Relaxed crystal structures

Cs2SiSe3 (C2/m), relaxed in PBEsol:
{"group": "C2/m", "cell": {"a": 14.124, "b": 7.316, "c": 10.254, "beta": 124.96}, "sites": [["Cs", "4i", 0.1974, 0, 0.8178], ["Cs", "4i", 0.4172, 0, 0.6377], ["Si", "4i", 0.1138, 0, 0.1772], ["Se", "4i", 0.1094, 0, 0.3904], ["Se", "4i", 0.2886, 0, 0.224], ["Se", "4g", 0, 0.2374, 0]]}

Cs2HfSe3 (Cmcm), relaxed in r2SCAN+rVV10:
{"group": "Cmcm", "cell": {"a": 12.976, "b": 9.509, "c": 7.082}, "sites": [["Cs", "8g", 0.1535, 0.1634, 0.25], ["Hf", "4c", 0, 0.5805, 0.25], ["Se", "4c", 0, 0.8399, 0.25], ["Se", "8e", 0.3623, 0, 0]]}

Cs2HfSe3 (C2/m), relaxed in r2SCAN+rVV10:
{"group": "C2/m", "cell": {"a": 14.676, "b": 7.499, "c": 10.484, "beta": 123.43}, "sites": [["Cs", "4i", 0.1867, 0, 0.8112], ["Cs", "4i", 0.4169, 0, 0.6343], ["Hf", "4i", 0.1178, 0, 0.1804], ["Se", "4i", 0.118, 0, 0.4141], ["Se", "4i", 0.3009, 0, 0.2263], ["Se", "4g", 0, 0.2551, 0]]}

Rb2TeSe3 (P21/c), relaxed in r2SCAN+rVV10:
{"group": "P2_1/c", "cell": {"a": 6.608, "b": 14.685, "c": 9.076, "beta": 102.52}, "sites": [["Rb", "4e", 0.2382, 0.4117, 0.9041], ["Rb", "4e", 0.2374, 0.7478, 0.9327], ["Te", "4e", 0.2422, 0.4327, 0.375], ["Se", "4e", 0.2898, 0.5647, 0.2065], ["Se", "4e", 0.3312, 0.2927, 0.2396], ["Se", "4e", 0.8597, 0.4142, 0.3382]]}

Cs2Se3S (P21/c), relaxed in r2SCAN+rVV10:
{"group": "P2_1/c", "cell": {"a": 6.645, "b": 14.134, "c": 9.727, "beta": 106.09}, "sites": [["Cs", "4e", 0.1837, 0.4202, 0.8892], ["Cs", "4e", 0.3257, 0.8167, 1.0755], ["Se", "4e", 0.3808, 0.5445, 0.2658], ["Se", "4e", 0.201, 0.4362, 0.3714], ["Se", "4e", 0.0232, 0.3274, 0.1894], ["S", "4e", 0.2522, 0.2342, 0.1325]]}

Cs2TiSe3 (C2/m), relaxed in r2SCAN+rVV10:
{"group": "C2/m", "cell": {"a": 14.19, "b": 7.418, "c": 10.274, "beta": 122.85}, "sites": [["Cs", "4i", 0.1952, 0, 0.8179], ["Cs", "4i", 0.4153, 0, 0.6374], ["Ti", "4i", 0.1132, 0, 0.1761], ["Se", "4i", 0.1117, 0, 0.4015], ["Se", "4i", 0.2947, 0, 0.228], ["Se", "4g", 0, 0.2467, 0]]}

In2SiSe3 (P-1), relaxed in r2SCAN+rVV10:
{"group": "P-1", "cell": {"a": 6.915, "b": 6.638, "c": 8.842, "alpha": 93.95, "beta": 108.18, "gamma": 117.46}, "sites": [["In", "2i", 0.6391, 0.4035, 0.8255], ["In", "2i", 0.2635, 0.8782, 0.5648], ["Si", "2i", 0.0333, 0.9561, 0.171], ["Se", "2i", 0.1838, 0.2367, 0.4], ["Se", "2i", 0.9495, 0.6026, 0.2189], ["Se", "2i", 0.7111, 0.9303, 0.9662]]}

Rb2PbSe3 (C2/m), relaxed in r2SCAN+rVV10:
{"group": "C2/m", "cell": {"a": 14.504, "b": 7.247, "c": 10.234, "beta": 124.68}, "sites": [["Rb", "4i", 0.1787, 0, 0.8175], ["Rb", "4i", 0.4115, 0, 0.6264], ["Pb", "4i", 0.1305, 0, 0.1984], ["Se", "4i", 0.1195, 0, 0.4396], ["Se", "4i", 0.3173, 0, 0.2262], ["Se", "4g", 0, 0.2743, 0]]}

Cs2GeSe3 (P21/c), relaxed in r2SCAN+rVV10:
{"group": "P2_1/c", "cell": {"a": 7.206, "b": 13.954, "c": 9.511, "beta": 107.47}, "sites": [["Cs", "4e", 0.1363, 0.4229, 0.8054], ["Cs", "4e", 0.4185, 0.7208, 0.8672], ["Ge", "4e", 0.3609, 0.4673, 0.3376], ["Se", "4e", 0.3404, 0.564, 0.1374], ["Se", "4e", 0.1746, 0.3317, 0.2929], ["Se", "4e", 0.2972, 0.5628, 0.5341]]}

Cs2GeSe3 (Cmce), relaxed in r2SCAN+rVV10:
{"group": "Cmce", "cell": {"a": 7.274, "b": 13.868, "c": 20.218}, "sites": [["Cs", "8f", 0, 0.2735, 0.9371], ["Cs", "8f", 0, 0.4376, 0.1598], ["Ge", "8f", 0, 0.0381, 0.0793], ["Se", "8f", 0, 0.9317, 0.1659], ["Se", "8f", 0, 0.1978, 0.1073], ["Se", "8d", 0.245, 0, 0]]}
